Relaxed structures from a DFT study of a Ge dangling bond (backed by three Ge) near the interface of Al2O3 on Ge(001)

They can include metastable forms and reference structures, such as a clean host or a free molecule. Learned potentials proposed many of the starting structures, and made any amorphous part.

A reaction's end (Al52Ge96H5O90, charge +1), relaxed in r2SCAN:
243
Lattice="11.3521 0 0 0 11.3521 0 0.9681 0.4424 29.8057" pbc="T T T"
O 8.527 8.753 0.082
Ge 5.039 10.572 0.393
Ge 2.164 1.909 0.494
Ge 4.418 4.228 0.468
Ge 10.467 5.208 0.495
Ge 7.494 1.434 0.673
Ge 1.129 6.603 0.796
Ge 7.434 7.478 0.824
Ge 9.88 9.719 0.863
H 10.757 3.635 0.95
Ge 3.4 0.282 1.907
Ge 5.984 2.933 1.909
Ge 3.097 5.739 1.941
Ge 5.813 8.816 1.968
Ge 0.449 2.825 2.05
Ge 8.802 5.898 2.107
Ge 0.235 8.495 2.075
Ge 8.758 0.055 2.181
Ge 1.765 10.12 3.227
Ge 4.469 7.266 3.333
Ge 7.338 4.399 3.367
Ge 10.237 1.496 3.454
Ge 4.646 1.603 3.502
Ge 1.757 4.362 3.474
Ge 7.32 10.003 3.542
Ge 10.187 7.243 3.62
Ge 0.378 0.109 4.811
Ge 8.791 2.985 4.809
Ge 5.939 5.859 4.778
Ge 3.087 8.684 4.775
Ge 5.982 0.135 4.921
Ge 3.155 2.942 4.902
Ge 0.293 5.765 4.892
Ge 8.764 8.652 4.974
Ge 1.732 1.526 6.3
Ge 7.408 1.567 6.291
Ge 4.553 4.438 6.252
Ge 10.213 4.363 6.274
Ge 7.342 7.204 6.309
Ge 1.696 7.253 6.251
Ge 4.518 10.058 6.253
Ge 10.239 10.098 6.273
Ge 8.836 0.161 7.706
Ge 0.279 2.956 7.686
Ge 5.965 2.998 7.675
Ge 3.128 5.839 7.671
Ge 8.799 5.789 7.686
Ge 0.27 8.645 7.685
Ge 5.934 8.658 7.688
Ge 3.141 11.458 7.705
Ge 4.559 1.552 9.108
Ge 10.236 1.566 9.136
Ge 1.704 4.4 9.093
Ge 7.399 4.38 9.106
Ge 4.531 7.246 9.102
Ge 10.201 7.22 9.121
Ge 1.696 10.058 9.09
Ge 7.382 10.075 9.098
Ge 6.005 0.165 10.545
Ge 3.089 2.938 10.514
Ge 8.798 2.966 10.54
Ge 5.982 5.829 10.467
Ge 11.646 5.812 10.542
Ge 3.094 8.645 10.501
Ge 8.778 8.648 10.535
Ge 11.669 11.492 10.506
Ge 4.557 4.395 11.82
Ge 4.506 10.082 11.872
Ge 10.222 10.114 11.887
Ge 1.683 1.522 12.007
Ge 7.432 1.563 12.019
Ge 10.246 4.348 11.952
Ge 7.343 7.215 11.958
Ge 1.694 7.272 11.972
Ge 5.928 3.043 13.307
Ge 3.17 5.779 13.252
Ge 8.823 5.782 13.323
Ge 5.862 8.672 13.304
Ge 11.618 8.766 13.351
Ge 3.136 11.433 13.393
Ge 8.945 11.515 13.419
Ge 11.548 2.865 13.457
Ge 1.798 4.314 14.635
Ge 7.349 10.091 14.604
Ge 4.647 1.492 14.724
Ge 10.189 7.307 14.683
Ge 7.445 4.327 14.771
Ge 4.465 7.21 14.751
Ge 1.634 10.156 14.915
Ge 10.118 1.631 15.151
Ge 11.759 5.879 15.829
Ge 6.444 0.493 15.983
Ge 6.255 6.062 15.982
Ge 8.554 8.578 16.027
Ge 3.104 2.792 16.096
Ge 2.765 8.36 16.151
Ge 7.916 2.481 16.373
Ge 0.561 0.443 16.564
O 7.465 7.237 16.666
O 1.487 7.058 16.822
H 11.033 5.186 16.994
O 1.764 1.91 17.078
O 6.368 3.138 17.37
O 9.1 9.502 17.375
H 5.936 11.533 17.38
O 3.578 9.128 17.456
O 3.577 3.55 17.637
O 5.77 5.849 17.71
O 8.696 2.325 18.05
O 11.707 10.998 18.079
O 6.473 9.152 18.186
Al 5.24 4.226 18.389
Al 6.595 7.347 18.54
Al 1.834 3.144 18.564
Al 0.988 6.757 18.588
Al 4.779 9.175 18.679
O 1.68 5.085 18.806
Al 7.041 2.409 18.976
O 11.404 3.056 18.971
Al 8.345 9.368 18.983
O 5.768 1.274 19.215
O 1.271 8.325 19.188
O 10.746 6.207 19.328
O 8.133 7.573 19.387
Al 11.693 9.776 19.378
Al 9.861 2.217 19.526
O 5.054 7.675 19.567
O 6.603 3.953 19.725
O 4.358 4.773 19.821
O 10.057 9.161 19.831
O 4.448 10.392 19.917
Al 11.193 4.576 20.027
O 7.698 10.651 20.043
O 2.484 3.003 20.217
Al 6.014 11.288 20.213
O 8.1 1.882 20.341
Al 2.701 4.919 20.329
Al 9.779 7.432 20.324
O 10.255 0.691 20.544
O 9.76 3.735 20.674
O 1.35 10.695 20.69
Al 5.614 4.422 21.128
O 2.95 6.568 21.081
Al 3.088 10.472 21.077
O 1.052 4.96 21.282
Al 4.52 7.49 21.254
Al 8.541 11.661 21.339
Al 11.608 0.436 21.644
Al 8.399 3.118 21.597
O 5.647 6.119 21.696
O 11.163 7.378 21.72
O 8.77 6.968 21.816
Al 2.714 2.383 21.863
Al 1.392 6.61 21.924
O 3.437 0.646 22.015
O 3.508 8.986 21.993
O 6.251 11.513 21.99
O 4.56 3.292 22.053
O 6.236 8.507 22.111
O 0.954 1.89 22.319
O 7.256 4.201 22.345
Al 7.066 6.972 22.279
O 8.809 1.669 22.568
O 8.491 10.338 22.675
Al 4.896 0.597 23.059
Al 10.033 7.097 23.052
Al 6.752 9.869 23.102
O 11.254 10.882 23.149
O 2.568 3.244 23.492
O 1.716 6.703 23.589
Al 3.848 9.06 23.744
Al 4.29 3.458 23.799
O 5.103 10.375 23.876
Al 0.889 2.686 24.039
O 7.387 6.432 23.954
Al 9.742 10.244 23.97
Al 7.111 4.574 24.102
O 10.379 5.781 24.236
O 9.993 8.449 24.181
O 4.825 1.829 24.31
Al 8.859 1.828 24.277
O 10.287 2.886 24.442
O 4.436 7.599 24.386
O 5.303 4.763 24.521
Al 1.037 10.899 24.541
O 7.37 2.749 24.596
O 2.578 10.006 24.627
Al 12.128 5.914 24.72
O 7.14 9.12 24.837
O 1.307 1.219 25.042
O 9.02 11.568 25.007
O 0.872 4.23 25.185
Al 9.934 4.396 25.4
Al 4.911 6.335 25.42
Al 7.648 7.466 25.365
O 11.217 10.057 25.585
O 8.154 4.707 25.686
Al 10.725 8.245 25.937
Al 5.166 1.473 26.048
O 12.025 6.962 26.15
O 6.571 11.737 26.195
Al 7.295 3.24 26.347
Al 6.421 9.977 26.265
Al 3.245 10.133 26.342
O 3.719 0.566 26.444
O 9.048 7.63 26.413
O 6.342 6.883 26.466
O 2.766 3.074 26.642
Al 2.116 1.421 26.726
O 3.778 5.861 26.702
Al 8.389 11.683 26.746
O 5.63 2.992 26.829
O 2.773 8.494 26.949
O 8.491 2.15 26.974
Al 0.928 3.824 26.956
O 4.883 9.602 26.972
O 10.462 4.052 27.062
Al 2.171 6.814 27.25
O 1.696 10.955 27.223
O 7.911 9.96 27.332
Al 11.264 10.566 27.424
O 11.946 2.153 27.491
Al 3.503 4.315 27.579
O 9.985 11.74 27.585
O 10.717 8.897 27.662
Al 10.148 2.271 27.773
O 1.802 5.061 27.884
Al 8.982 8.662 27.934
Al 6.405 6.822 28.267
Al 3.914 8.62 28.407
H 5.539 10.559 28.842
O 6.255 5.182 28.863
H 10.841 5.404 28.917
O 8.011 7.453 28.902
O 2.628 1.339 28.989
O 2.586 7.317 28.953
Al 2.143 11.018 28.983
O 5.266 7.786 29.076
O 11.778 10.791 29.304
O 3.984 3.749 29.359
O 9.659 2.606 29.459
O 3.306 9.901 29.459
O 7.339 0.751 29.654

A reaction's end (Al52Ge96H5O90, charge +1), relaxed in r2SCAN:
243
Lattice="11.3521 0 0 0 11.3521 0 0.9681 0.4424 29.8057" pbc="T T T"
O 8.503 8.777 0.06
Ge 4.98 10.615 0.435
Ge 2.081 1.96 0.525
Ge 4.413 4.235 0.471
Ge 7.489 1.423 0.682
Ge 10.668 4.832 0.732
Ge 7.194 7.727 0.676
Ge 1.093 6.541 0.805
Ge 9.879 9.719 0.873
H 8.012 6.443 1.318
Ge 3.341 0.337 1.918
Ge 5.985 2.926 1.911
Ge 0.345 3.006 1.946
Ge 3.091 5.733 1.948
Ge 0.248 8.469 2.061
Ge 5.727 8.918 2.131
Ge 8.791 0.079 2.191
Ge 9.064 5.621 2.364
Ge 1.765 10.107 3.236
Ge 10.309 1.541 3.412
Ge 4.459 7.208 3.382
Ge 4.658 1.593 3.517
Ge 1.79 4.306 3.482
Ge 7.322 4.327 3.453
Ge 7.386 10.031 3.588
Ge 10.254 7.266 3.688
Ge 0.384 0.121 4.801
Ge 8.829 2.928 4.845
Ge 5.954 5.839 4.828
Ge 3.09 8.671 4.794
Ge 5.997 0.136 4.944
Ge 3.183 2.94 4.925
Ge 0.359 5.734 4.915
Ge 8.785 8.643 5.02
Ge 1.752 1.514 6.306
Ge 7.43 1.543 6.332
Ge 4.572 4.413 6.292
Ge 10.238 4.352 6.285
Ge 1.723 7.24 6.287
Ge 7.361 7.191 6.342
Ge 4.532 10.045 6.265
Ge 10.274 10.104 6.286
Ge 8.859 0.139 7.733
Ge 0.301 2.942 7.696
Ge 5.992 2.984 7.705
Ge 3.151 5.823 7.701
Ge 8.825 5.772 7.704
Ge 0.289 8.639 7.701
Ge 5.947 8.649 7.705
Ge 3.156 11.449 7.715
Ge 4.575 1.537 9.123
Ge 10.257 1.556 9.15
Ge 1.719 4.385 9.109
Ge 7.425 4.369 9.126
Ge 4.551 7.235 9.124
Ge 10.221 7.211 9.134
Ge 1.717 10.048 9.104
Ge 7.397 10.059 9.118
Ge 3.105 2.925 10.525
Ge 6.004 5.817 10.482
Ge 3.11 8.635 10.514
Ge 8.794 8.632 10.549
Ge 11.688 11.481 10.517
Ge 8.819 2.954 10.555
Ge 11.662 5.801 10.554
Ge 6.021 11.505 10.558
Ge 4.573 4.384 11.827
Ge 4.521 10.071 11.883
Ge 10.237 10.103 11.893
Ge 1.699 1.511 12.017
Ge 7.448 1.552 12.028
Ge 10.264 4.338 11.962
Ge 7.359 7.203 11.972
Ge 1.708 7.262 11.981
Ge 5.942 3.031 13.313
Ge 3.185 5.769 13.256
Ge 8.839 5.771 13.332
Ge 5.877 8.662 13.311
Ge 11.63 8.756 13.356
Ge 3.151 11.422 13.4
Ge 8.961 11.504 13.423
Ge 11.564 2.855 13.462
Ge 1.812 4.304 14.636
Ge 7.364 10.082 14.606
Ge 4.66 1.481 14.73
Ge 10.203 7.297 14.69
Ge 7.455 4.321 14.773
Ge 4.476 7.204 14.754
Ge 1.642 10.149 14.916
Ge 10.129 1.625 15.151
Ge 11.773 5.868 15.829
Ge 6.46 0.484 15.984
Ge 6.263 6.055 15.981
Ge 8.566 8.568 16.027
Ge 3.114 2.782 16.095
Ge 2.773 8.354 16.149
Ge 7.925 2.476 16.366
Ge 0.568 0.437 16.559
O 7.472 7.23 16.666
O 1.498 7.051 16.819
H 11.047 5.173 16.993
O 1.771 1.902 17.075
O 6.367 3.133 17.361
O 9.105 9.498 17.374
H 5.958 11.528 17.384
O 3.58 9.131 17.453
O 3.579 3.546 17.634
O 5.773 5.845 17.707
O 8.699 2.325 18.042
O 11.705 10.997 18.074
O 6.475 9.149 18.179
Al 5.241 4.221 18.382
Al 6.595 7.343 18.533
Al 1.837 3.14 18.557
Al 0.992 6.756 18.582
Al 4.782 9.175 18.673
O 1.679 5.081 18.8
Al 7.04 2.408 18.965
O 11.406 3.053 18.96
Al 8.342 9.367 18.978
O 5.764 1.278 19.211
O 1.27 8.325 19.181
O 10.748 6.205 19.316
O 8.133 7.571 19.382
Al 11.691 9.775 19.371
Al 9.863 2.217 19.514
O 5.053 7.673 19.558
O 6.604 3.951 19.716
O 4.358 4.769 19.813
O 10.056 9.161 19.827
O 4.449 10.391 19.911
Al 11.196 4.574 20.015
O 7.694 10.652 20.033
O 2.484 2.999 20.209
Al 6.011 11.291 20.208
O 8.1 1.88 20.327
Al 2.702 4.915 20.322
Al 9.781 7.43 20.312
O 10.257 0.691 20.53
O 9.76 3.736 20.659
O 1.35 10.696 20.68
Al 5.614 4.418 21.119
O 2.95 6.567 21.07
Al 3.086 10.472 21.069
Al 4.518 7.49 21.246
O 1.053 4.956 21.274
Al 8.547 11.662 21.322
Al 11.611 0.439 21.631
Al 8.396 3.118 21.58
O 5.644 6.117 21.683
O 11.166 7.374 21.705
O 8.772 6.967 21.803
Al 2.711 2.383 21.856
Al 1.393 6.606 21.913
O 3.432 0.645 22.01
O 4.555 3.289 22.045
O 3.503 8.987 21.987
O 6.243 11.509 21.986
O 6.232 8.506 22.094
O 0.951 1.894 22.309
O 7.25 4.198 22.328
Al 7.066 6.972 22.257
O 8.81 1.67 22.551
O 8.49 10.337 22.654
Al 10.036 7.096 23.037
Al 4.889 0.595 23.056
Al 6.747 9.871 23.081
O 11.257 10.886 23.135
O 2.561 3.249 23.483
O 1.716 6.697 23.578
Al 3.839 9.063 23.74
Al 4.282 3.456 23.789
O 7.38 6.427 23.929
Al 9.743 10.248 23.943
O 5.099 10.373 23.872
Al 0.883 2.69 24.031
Al 7.102 4.574 24.084
O 10.377 5.783 24.225
O 10.007 8.457 24.153
O 4.813 1.829 24.304
Al 8.857 1.832 24.259
O 10.283 2.892 24.426
O 4.418 7.596 24.376
O 5.292 4.763 24.509
Al 1.038 10.906 24.53
O 7.365 2.751 24.574
O 2.576 10.011 24.628
Al 12.127 5.911 24.71
O 7.13 9.116 24.813
O 1.305 1.226 25.035
O 9.02 11.568 24.98
O 0.866 4.23 25.182
Al 7.627 7.46 25.336
Al 9.926 4.399 25.389
Al 4.882 6.327 25.406
O 11.222 10.06 25.573
O 8.146 4.71 25.668
Al 10.734 8.249 25.902
Al 5.157 1.479 26.044
O 12.022 6.967 26.132
O 6.563 0.39 26.167
Al 6.4 9.984 26.232
Al 7.292 3.239 26.327
Al 3.238 10.139 26.348
O 3.712 0.573 26.448
O 6.321 6.876 26.435
O 9.044 7.62 26.362
Al 2.107 1.43 26.723
O 2.757 3.083 26.65
O 3.771 5.869 26.716
Al 8.384 11.682 26.712
O 5.636 2.991 26.82
O 8.488 2.145 26.943
Al 0.907 3.831 26.956
O 2.753 8.502 26.96
O 4.876 9.601 26.966
O 10.444 4.048 27.052
O 1.689 10.967 27.226
Al 2.142 6.822 27.26
O 7.902 9.967 27.287
Al 11.259 10.564 27.414
O 11.934 2.155 27.483
Al 3.474 4.327 27.596
O 10.702 8.895 27.633
O 9.977 11.733 27.564
Al 10.136 2.265 27.758
Al 8.972 8.665 27.843
O 1.778 5.073 27.878
Al 6.337 6.815 28.224
Al 3.87 8.622 28.427
O 7.928 7.535 28.824
O 6.265 5.193 28.873
H 5.592 10.451 28.909
O 2.606 1.358 29.013
O 2.53 7.331 28.968
Al 2.129 11.039 28.989
O 5.221 7.77 29.074
H 10.894 5.033 29.235
O 11.763 10.777 29.3
O 9.631 2.58 29.44
O 3.974 3.767 29.366
O 3.294 9.922 29.465
O 7.323 0.729 29.69

A reaction's end (Al52Ge96H5O90, charge +1), relaxed in r2SCAN:
243
Lattice="11.3521 0 0 0 11.3521 0 0.9681 0.4424 29.8057" pbc="T T T"
O 8.525 8.736 0.101
Ge 10.461 4.744 0.253
Ge 5 10.568 0.406
Ge 4.335 4.252 0.487
Ge 2.004 1.968 0.552
Ge 7.502 1.403 0.683
Ge 0.97 6.423 0.759
Ge 7.475 7.412 0.835
Ge 9.885 9.688 0.873
Ge 3.331 0.314 1.896
Ge 5.983 2.962 1.911
Ge 0.221 3.148 1.865
Ge 3.031 5.776 1.975
Ge 8.924 5.757 1.994
Ge 5.83 8.79 1.962
Ge 0.279 8.434 2.055
Ge 8.795 0.057 2.224
Ge 1.749 10.116 3.204
Ge 7.361 4.442 3.335
Ge 4.465 7.257 3.319
Ge 10.314 1.587 3.351
Ge 1.736 4.305 3.447
Ge 4.634 1.605 3.468
Ge 7.318 10.005 3.526
Ge 10.156 7.208 3.55
Ge 0.364 0.142 4.773
Ge 8.805 2.987 4.769
Ge 5.938 5.859 4.78
Ge 3.078 8.687 4.768
Ge 5.977 0.148 4.917
Ge 3.165 2.963 4.902
Ge 0.297 5.755 4.86
Ge 8.778 8.643 4.955
Ge 4.566 4.433 6.247
Ge 10.213 4.368 6.245
Ge 1.689 7.243 6.219
Ge 4.514 10.06 6.233
Ge 10.251 10.11 6.23
Ge 1.738 1.53 6.27
Ge 7.426 1.579 6.257
Ge 7.348 7.209 6.289
Ge 8.841 0.161 7.69
Ge 0.286 2.962 7.674
Ge 5.985 2.999 7.676
Ge 3.125 5.838 7.666
Ge 8.807 5.791 7.682
Ge 0.277 8.654 7.669
Ge 5.936 8.662 7.683
Ge 3.14 11.465 7.7
Ge 4.568 1.553 9.09
Ge 10.24 1.57 9.114
Ge 1.708 4.402 9.08
Ge 7.412 4.383 9.098
Ge 4.531 7.246 9.086
Ge 10.213 7.227 9.1
Ge 1.703 10.059 9.075
Ge 7.386 10.08 9.08
Ge 6.005 0.164 10.544
Ge 3.102 2.945 10.512
Ge 8.811 2.969 10.544
Ge 5.986 5.83 10.468
Ge 11.65 5.818 10.541
Ge 3.099 8.647 10.505
Ge 8.786 8.656 10.531
Ge 11.675 11.497 10.503
Ge 4.568 4.398 11.82
Ge 10.26 4.35 11.947
Ge 7.35 7.221 11.946
Ge 4.511 10.081 11.869
Ge 10.235 10.115 11.879
Ge 1.7 1.522 11.991
Ge 7.438 1.561 12.008
Ge 1.701 7.27 11.966
Ge 5.94 3.041 13.318
Ge 3.178 5.778 13.263
Ge 8.834 5.79 13.324
Ge 5.87 8.673 13.314
Ge 11.623 8.767 13.357
Ge 3.142 11.434 13.402
Ge 8.952 11.514 13.422
Ge 11.568 2.87 13.456
Ge 1.808 4.314 14.644
Ge 7.359 10.091 14.607
Ge 4.655 1.49 14.732
Ge 10.197 7.308 14.689
Ge 7.463 4.332 14.764
Ge 4.474 7.211 14.753
Ge 1.639 10.152 14.91
Ge 10.137 1.634 15.126
Ge 11.764 5.877 15.839
Ge 6.442 0.476 15.997
Ge 6.27 6.063 15.997
Ge 8.562 8.58 16.037
Ge 3.115 2.795 16.109
Ge 2.766 8.355 16.17
Ge 7.891 2.481 16.401
Ge 0.576 0.45 16.583
O 7.478 7.237 16.667
O 1.494 7.055 16.83
H 11.038 5.184 17.003
O 1.772 1.912 17.089
O 6.376 3.138 17.372
O 9.102 9.51 17.382
H 5.937 11.535 17.4
O 3.58 9.132 17.466
O 3.59 3.549 17.647
O 5.782 5.85 17.72
O 8.7 2.316 18.056
O 11.711 11.001 18.089
O 6.47 9.144 18.187
Al 5.244 4.229 18.405
Al 1.838 3.151 18.582
Al 0.994 6.753 18.604
Al 6.593 7.348 18.566
Al 4.779 9.174 18.693
O 1.693 5.084 18.809
Al 7.048 2.404 18.994
O 11.407 3.056 18.98
Al 8.354 9.366 18.994
O 5.78 1.262 19.202
O 1.276 8.328 19.183
O 10.751 6.202 19.334
O 8.14 7.572 19.39
Al 11.699 9.777 19.394
Al 9.867 2.21 19.545
O 5.054 7.675 19.581
O 6.598 3.948 19.724
O 4.363 4.776 19.832
O 10.064 9.157 19.835
O 4.452 10.393 19.926
Al 11.193 4.573 20.044
O 7.702 10.649 20.045
O 2.494 3.005 20.226
Al 6.018 11.287 20.222
Al 2.708 4.922 20.343
Al 9.786 7.429 20.336
O 8.105 1.883 20.352
O 10.258 0.683 20.552
O 9.765 3.729 20.688
O 1.356 10.693 20.698
Al 5.623 4.419 21.144
O 2.955 6.572 21.088
Al 3.094 10.472 21.094
O 1.059 4.963 21.286
Al 4.527 7.494 21.279
Al 8.536 11.651 21.357
Al 8.41 3.108 21.621
Al 11.612 0.432 21.658
O 5.655 6.118 21.7
O 11.167 7.375 21.722
O 8.775 6.961 21.819
Al 2.722 2.38 21.874
Al 1.397 6.611 21.936
O 3.451 0.648 22.019
O 3.511 8.987 22.006
O 6.269 11.527 21.991
O 4.569 3.288 22.063
O 6.243 8.505 22.11
O 0.961 1.889 22.318
O 7.259 4.198 22.344
Al 7.073 6.97 22.291
O 8.816 1.655 22.578
O 8.498 10.323 22.678
Al 4.911 0.601 23.067
Al 10.037 7.09 23.061
Al 6.76 9.856 23.12
O 11.264 10.875 23.157
O 2.574 3.244 23.493
O 1.721 6.702 23.597
Al 4.294 3.454 23.814
Al 3.852 9.063 23.762
O 5.113 10.373 23.866
Al 0.896 2.681 24.046
O 7.394 6.429 23.96
Al 9.753 10.233 23.979
Al 7.115 4.571 24.108
O 10.389 5.771 24.231
O 9.995 8.439 24.186
O 4.828 1.825 24.321
Al 8.865 1.819 24.289
O 10.295 2.877 24.428
O 4.442 7.59 24.373
O 5.308 4.763 24.525
O 7.376 2.744 24.591
O 2.587 10.002 24.647
Al 1.045 10.893 24.558
Al 12.137 5.911 24.73
O 7.14 9.112 24.842
O 1.321 1.216 25.044
O 9.021 11.554 25.002
O 0.879 4.223 25.182
Al 9.944 4.384 25.391
Al 4.904 6.336 25.429
Al 7.645 7.459 25.379
O 11.22 10.044 25.588
O 8.165 4.701 25.676
Al 10.722 8.234 25.951
Al 5.171 1.468 26.064
O 12.025 6.959 26.154
O 6.575 11.728 26.192
Al 7.308 3.235 26.348
Al 6.416 9.968 26.277
O 9.046 7.619 26.421
Al 3.244 10.13 26.373
O 3.725 0.565 26.464
O 6.332 6.891 26.474
Al 2.128 1.423 26.741
O 2.781 3.077 26.651
O 3.767 5.864 26.701
Al 8.39 11.666 26.741
O 5.648 2.986 26.834
O 8.501 2.135 26.96
Al 0.932 3.817 26.956
O 10.466 4.021 27.044
O 2.748 8.502 26.991
O 4.875 9.59 26.96
O 1.694 10.96 27.234
Al 2.165 6.814 27.271
O 7.911 9.952 27.333
Al 11.267 10.55 27.433
O 11.955 2.143 27.482
Al 3.515 4.318 27.602
O 9.991 11.723 27.563
O 10.708 8.889 27.668
Al 10.162 2.24 27.76
O 1.801 5.059 27.87
Al 8.974 8.651 27.948
Al 6.359 6.862 28.281
H 8.932 4.809 28.457
Al 3.863 8.614 28.471
H 8.273 4.824 28.805
O 6.067 5.227 28.833
H 5.534 10.561 28.842
O 7.975 7.467 28.909
O 2.598 1.358 29.019
O 2.591 7.283 28.985
Al 2.122 11.043 29.002
O 5.269 7.861 29.109
O 11.757 10.788 29.31
O 3.941 3.74 29.393
O 9.691 2.508 29.46
O 3.282 9.927 29.483
O 7.327 0.732 29.693
